Relaxed structures: amorphous Fe73B14Si13

A learned potential made each cell by melting and quenching, and DFT then relaxed it at 0 K.

A cell of the glass, with its volume free (14 B, 73 Fe and 13 Si atoms), relaxed in r2SCAN:
100
Lattice="10.2934 0 0 0 10.2934 0 0 0 10.2934" pbc="T T T"
Fe 7.299 6.734 0.122
Si 0.972 9.06 0.147
Fe 4.901 7.925 0.293
Si 6.262 2.27 0.476
Fe 2.331 2.36 0.574
Fe 1.73 5.122 0.565
Fe 2.474 7.394 0.848
Fe 3.084 10.064 0.836
Fe 5.436 10.241 0.921
Fe 7.725 0.456 1.021
Fe 9.391 4.857 0.951
Fe 9.89 7.256 1.085
B 4.293 1.619 1.162
Fe 6.804 4.396 1.191
Fe 4.347 3.724 1.419
Fe 7.263 8.453 1.689
Fe 9.647 9.603 1.664
B 9.401 1.318 1.901
Fe 0.275 2.966 1.908
Si 5.778 6.406 2.038
Fe 1.195 0.722 2.334
Fe 8.084 2.78 2.377
Si 2.199 3.948 2.628
Fe 3.454 5.954 2.586
Fe 4.451 8.316 2.603
Fe 1.373 8.51 2.601
Fe 8.09 5.956 2.743
Fe 5.87 1.781 2.821
Fe 0.673 6.051 2.761
B 6.142 9.875 2.804
Fe 3.385 1.545 2.932
B 2.945 9.758 2.925
Fe 9.142 8.015 3.321
Fe 8.177 0.06 3.468
Fe 6.097 4.494 3.589
Fe 9.55 4.211 3.834
B 10.291 9.706 3.761
Fe 6.583 7.968 3.947
Fe 9.836 1.609 4.118
Fe 3.902 3.591 4.165
B 6.412 0.177 4.397
B 9.516 6.254 4.423
Fe 4.412 10.002 4.361
Fe 2.793 7.982 4.501
Fe 1.825 0.045 4.56
Fe 1.587 2.789 4.591
Si 7.604 2.882 4.698
Fe 1.742 5.332 4.711
Fe 4.232 6.058 4.865
B 4.815 8.051 4.933
Fe 0.551 7.819 4.951
B 3.255 1.536 5.101
Fe 5.362 1.813 5.161
Fe 7.878 5.188 5.48
Fe 8.379 7.754 5.57
Fe 9.791 9.983 5.832
B 3.295 4.548 5.92
Fe 7.681 0.896 5.956
Fe 5.519 4.046 5.989
Fe 6.184 6.9 6.079
Fe 9.63 3.088 6.198
Fe 5.931 9.471 6.195
Fe 10.116 5.753 6.346
Fe 1.291 1.355 6.495
Si 1.823 9.116 6.572
Fe 3.646 0.294 6.77
Fe 4.005 8.057 6.837
Fe 3.498 2.714 6.921
Si 1.481 4.054 6.854
Fe 2.052 6.631 6.894
Si 10.035 8.009 7.222
Fe 7.484 2.971 7.271
Si 5.588 1.471 7.409
B 8.661 4.654 7.383
Fe 4.249 5.432 7.482
Fe 7.812 9.238 7.615
Si 6.533 5.256 7.662
Si 9.191 1.296 7.89
Fe 8.33 6.66 7.889
Fe 0.404 9.896 8.309
Fe 0.826 2.544 8.509
Fe 5.924 7.475 8.454
Fe 10.287 4.796 8.691
Fe 5.063 9.705 8.71
Si 2.316 0.889 8.799
Fe 5.533 3.491 8.799
Fe 2.775 8.862 8.837
Fe 7.085 0.823 9.04
Fe 2.907 3.945 9.071
Si 3.174 6.587 9.092
Fe 0.753 7.042 9.128
Fe 7.845 4.606 9.339
Fe 4.341 1.593 9.449
B 9.158 6.299 9.702
Fe 8.876 8.597 9.661
B 6.748 9.032 9.906
Fe 5.026 5.477 10.032
Fe 8.672 2.619 10.165
B 0.47 3.438 10.249
Fe 0.13 1.033 10.283

A cell of the glass, with its volume free (14 B, 73 Fe and 13 Si atoms), relaxed in r2SCAN:
100
Lattice="10.3143 0 0 0 10.3143 0 0 0 10.3143" pbc="T T T"
B 5.71 1.569 0.033
Fe 8.944 3.116 0.142
Fe 0.058 5.099 0.108
Fe 4.113 0.341 0.228
Fe 2.902 8.484 0.363
Fe 2.085 6.282 0.516
B 0.38 2.173 0.624
B 9.9 9.347 0.652
Fe 6.901 7.497 0.756
Fe 1.435 0.057 0.886
Fe 1.891 3.819 0.939
Fe 9.406 7.153 0.893
Si 4.515 6.848 0.988
Fe 6.579 10.183 0.959
Fe 4.373 2.751 1.228
B 4.88 8.994 1.223
Fe 9.078 0.916 1.508
Fe 6.013 4.992 1.578
B 3.02 1.213 1.808
B 1.419 1.863 1.941
Fe 6.9 2.455 1.89
Fe 8.495 4.77 1.919
Fe 0.942 8.296 1.947
Fe 8.408 8.944 2.117
Si 3.507 4.955 2.24
Fe 0.089 3.423 2.465
Fe 3.244 9.474 2.458
Fe 0.915 5.705 2.581
Fe 5.025 0.807 2.685
Fe 3.001 7.192 2.961
B 0.146 1.474 3.139
Fe 7.462 6.733 3.134
Fe 5.676 8.638 3.077
Si 7.348 0.38 3.342
Fe 2.469 3.029 3.313
Fe 4.901 3.525 3.465
Si 9.705 7.455 3.545
Fe 1.932 0.671 3.656
Fe 8.665 2.428 3.702
Si 7.111 4.373 3.822
Fe 5.204 6.097 3.798
Fe 9.753 10.098 4.062
B 1.018 4.225 4.248
Fe 9.407 5.028 4.388
Fe 1.426 8.643 4.39
Fe 3.059 4.95 4.572
Fe 7.85 8.729 4.62
Si 4.028 1.651 4.657
Fe 6.457 2.189 4.653
Fe 3.743 9.563 4.869
Fe 1.12 6.305 5.103
Fe 0.293 2.128 5.201
Fe 3.411 7.306 5.384
Si 5.773 7.964 5.38
Fe 5.959 10.299 5.475
Fe 7.486 6.237 5.595
Fe 5.622 4.235 5.734
Fe 8.224 0.887 5.784
Si 1.806 0.288 5.948
Fe 9.645 7.568 5.932
Fe 8.281 3.624 6.01
Fe 0.728 4.215 6.34
Fe 3.436 3.167 6.392
B 9.303 5.55 6.565
Si 2.7 5.519 6.8
Fe 5.026 6.28 6.756
Fe 1.703 8.341 6.903
Si 4.215 0.872 6.955
Fe 8.074 8.974 7.025
Fe 4.357 8.813 7.194
Fe 10.171 10.204 7.15
Fe 6.452 2.323 7.363
Fe 1.451 2.125 7.573
Fe 9.31 2.179 7.708
Fe 7.119 5.016 7.704
B 9.99 8.293 7.794
B 8.23 0.462 7.94
Fe 0.697 6.366 7.863
Si 4.754 4.354 8.043
Si 6.49 7.702 7.977
Fe 9.604 4.409 8.296
Fe 8.674 6.832 8.329
Fe 2.385 0.049 8.421
Fe 6.074 0.011 8.377
B 7.88 3.317 8.632
Fe 2.046 4.276 8.693
B 2.907 8.48 8.657
Fe 4.266 2.223 8.839
Fe 3.389 6.559 8.78
Fe 10.199 0.714 9.438
B 0.477 2.978 9.377
Fe 5.763 6.048 9.443
Fe 0.795 8.407 9.477
Fe 4.956 8.485 9.53
Fe 7.613 1.449 9.633
Fe 8.375 9.221 9.557
Fe 6.24 3.538 9.845
Fe 2.266 1.928 9.992
Si 7.945 5.343 10.042
Fe 3.906 4.624 10.223

A cell of the glass, with its volume free (14 B, 73 Fe and 13 Si atoms), relaxed in r2SCAN:
100
Lattice="10.3007 0 0 0 10.3007 0 0 0 10.3007" pbc="T T T"
B 0.39 3.314 0.15
Fe 10.286 7.365 0.075
Fe 2.467 3.553 0.418
Fe 6.303 1.728 0.706
Fe 8.299 8.778 0.755
Fe 5.522 9.722 0.758
Fe 4.258 7.623 0.865
Si 1.078 5.523 1.019
Fe 2.822 10.087 0.982
Fe 7.307 3.726 1.514
Si 3.497 5.468 1.523
Fe 8.173 6.462 1.55
Fe 0.087 9.88 1.516
Si 8.797 1.457 1.627
B 2.905 1.853 1.62
Fe 0.884 1.935 1.87
Fe 1.934 7.963 1.911
Fe 4.553 3.218 1.998
Fe 5.831 5.605 1.965
B 9.833 8.007 2.006
Fe 9.715 3.836 2.076
Si 6.396 7.969 2.139
Fe 7.111 0.201 2.538
Fe 4.469 0.792 2.496
B 3.775 9.065 2.571
B 6.281 2.186 2.678
Fe 1.767 4.174 2.77
Fe 10.211 6.266 2.868
Fe 2.026 0.158 3.265
Fe 4.281 7.102 3.297
Si 8.152 5.005 3.407
Fe 8.356 8.623 3.457
Fe 9.686 0.47 3.708
Fe 2.963 2.37 3.831
Fe 3.906 4.756 3.806
Si 1.993 6.36 3.839
Fe 8.163 2.539 3.859
Fe 6.122 3.852 3.907
Fe 0.493 8.523 3.901
Fe 5.538 9.246 3.886
Si 0.561 2.471 4.089
Fe 6.564 6.689 4.191
Fe 5.566 1.565 4.485
Fe 10.197 4.605 4.715
Fe 2.998 8.525 4.689
B 2.163 4.133 4.825
Si 7.652 0.368 4.92
Fe 8.902 6.779 4.92
Fe 3.463 0.688 5.355
Si 5.38 5.213 5.61
Fe 7.809 4.68 5.714
Fe 0.81 7.047 5.835
Fe 3.052 5.901 5.859
Fe 7.278 8.386 5.919
Fe 9.413 9.413 5.93
Fe 9.391 2.11 6.046
Fe 1.418 9.733 5.973
Si 5.523 9.937 6.04
Fe 3.844 3.252 6.063
Fe 4.988 7.489 6.103
Fe 6.777 2.548 6.318
Si 1.568 1.857 6.392
B 9.638 4.181 6.627
Fe 1.363 4.331 6.694
B 9.106 7.595 6.767
B 3.662 9.57 6.872
Fe 7.411 0.371 7.343
Fe 2.922 7.824 7.431
Fe 4.687 1.09 7.594
B 1.601 6.24 7.605
Fe 7.234 6.609 7.624
Fe 5.808 4.691 7.75
Fe 9.664 5.944 7.891
Fe 0.567 8.214 7.88
Fe 8.159 3.962 7.954
Fe 2.281 0.288 8.071
Fe 10.034 0.374 8.088
B 8.462 1.91 8.11
Fe 3.435 5.057 8.067
B 4.606 3.11 8.156
Fe 5.986 8.929 8.178
Fe 2.638 2.77 8.336
Fe 0.094 2.934 8.296
Fe 8.555 8.566 8.494
Si 4.838 6.8 8.725
Fe 6.458 2.424 8.794
Fe 1.238 4.879 9.116
B 5.756 0.464 9.244
Fe 3.939 9.256 9.254
Fe 7.888 0.41 9.735
B 8.395 6.835 9.674
Fe 2.45 6.903 9.665
Fe 7.039 5.165 9.801
Si 1.244 9.241 9.801
Fe 1.264 1.367 9.967
Fe 4.071 1.642 10.01
Fe 8.711 2.708 10.033
Fe 4.836 4.203 10.075
Fe 9.36 4.986 10.149
Fe 6.493 7.562 10.118

A cell of the glass, with its volume free (14 B, 73 Fe and 13 Si atoms), relaxed in r2SCAN:
100
Lattice="10.3024 0 0 0 10.3024 0 0 0 10.3024" pbc="T T T"
Fe 7.856 2.214 0.289
Fe 3.682 6.995 0.275
Fe 3.649 2.746 0.432
Si 1.327 3.759 0.365
B 1.953 5.749 0.368
Si 7.695 4.637 0.5
Fe 5.443 5.445 0.948
Fe 9.942 5.6 0.912
Fe 1.582 1.315 1.122
B 7.98 8.98 1.23
Fe 3.044 9.124 1.211
Fe 6.677 0.337 1.275
Fe 9.475 0.107 1.356
Fe 9.812 2.742 1.475
Fe 7.656 6.923 1.477
Fe 4.367 0.731 1.617
Fe 6.002 2.965 1.636
Fe 3.249 4.78 1.741
Si 9.84 7.997 1.672
Fe 5.602 8.375 1.743
Fe 1.631 6.689 2.229
B 8.008 3.288 2.374
B 9.478 4.439 2.524
B 5.933 6.445 2.547
Fe 1.181 9.424 2.563
Fe 1.315 3.683 2.722
Si 4.022 2.822 2.945
Fe 3.944 6.943 2.89
Fe 8.103 1.323 2.951
Fe 7.572 5.168 3.126
Si 0.315 1.32 3.22
Fe 2.671 1.053 3.382
Fe 7.094 9.346 3.409
Fe 5.002 4.852 3.55
B 0.271 7.872 3.606
Fe 5.419 0.835 3.854
Fe 0.124 5.665 3.919
Si 8.583 7.346 3.861
Fe 3.831 9.166 3.858
Fe 6.607 2.95 4.03
Fe 9.391 3.219 4.079
Fe 9.376 9.729 4.13
Si 2.553 5.178 4.215
Fe 6.303 7.189 4.329
Fe 2.073 7.546 4.465
Fe 1.515 2.701 4.877
Fe 1.296 9.996 4.978
Fe 7.519 0.865 5.381
Fe 4.148 2.825 5.372
B 4.197 4.801 5.485
Fe 6.28 4.856 5.513
Fe 8.674 5.666 5.611
Fe 4.206 6.809 5.557
Fe 3.4 0.628 5.696
Si 9.963 1.306 5.735
Fe 10.221 8.016 5.669
Fe 7.852 8.672 5.809
Fe 5.471 9.12 5.79
Si 8.085 3.283 5.896
B 5.405 1.017 6.031
Fe 0.963 6.007 6.371
Fe 2.822 8.589 6.485
B 2.291 2.265 6.674
Fe 0.136 3.55 6.733
Si 6.581 6.781 6.726
Fe 2.603 4.332 6.824
Fe 6.1 2.76 6.971
Fe 4.902 5.014 7.427
Fe 9.378 9.825 7.405
Fe 1.701 0.349 7.558
Fe 6.742 0.567 7.632
B 9.577 5.195 7.574
Fe 8.867 7.061 7.587
Fe 8.779 1.932 7.733
Fe 7.606 4.608 7.807
Fe 4.431 10.213 7.751
Fe 3.904 2.387 7.962
Fe 4.787 7.651 7.989
Si 0.779 8.111 7.972
Fe 2.761 6.521 8.084
Fe 6.977 8.623 8.163
Fe 1.593 2.577 8.68
B 7.146 2.594 8.693
Fe 0.835 5.376 8.861
Fe 2.86 8.789 8.974
B 8.893 5.785 9.227
B 4.769 5.906 9.243
Fe 6.775 6.454 9.279
Fe 9.433 3.746 9.357
Fe 5.685 3.884 9.445
Fe 3.211 4.59 9.376
Fe 5.566 1.477 9.634
Fe 8.094 10.217 9.62
Si 3.162 0.675 9.684
Si 9.983 1.479 9.718
Fe 9.051 7.91 9.75
Fe 5.161 9.378 9.879
Fe 0.819 9.811 9.896
Fe 1.233 7.555 10.272
B 6.985 8.383 10.26
